Relaxed crystal structures

CeCu2P2 (I4/mmm), relaxed in PBE:
{"group": "I4/mmm", "cell": {"a": 3.804, "c": 11.139}, "sites": [["Ce", "2a", 0, 0, 0], ["Cu", "4d", 0, 0.5, 0.25], ["P", "4e", 0, 0, 0.3782]]}

Ce2SbN2 (I4/mmm), relaxed in PBE:
{"group": "I4/mmm", "cell": {"a": 3.954, "c": 13.568}, "sites": [["Sb", "2a", 0, 0, 0], ["N", "4d", 0, 0.5, 0.25], ["Ce", "4e", 0, 0, 0.3326]]}

Li2CeSi2 (I4/mmm), relaxed in PBE:
{"group": "I4/mmm", "cell": {"a": 4.116, "c": 11.063}, "sites": [["Ce", "2a", 0, 0, 0], ["Li", "4d", 0, 0.5, 0.25], ["Si", "4e", 0, 0, 0.3946]]}

CeTc2P2 (I4/mmm), relaxed in PBE:
{"group": "I4/mmm", "cell": {"a": 4.163, "c": 9.743}, "sites": [["Ce", "2a", 0, 0, 0], ["Tc", "4d", 0, 0.5, 0.25], ["P", "4e", 0, 0, 0.3654]]}
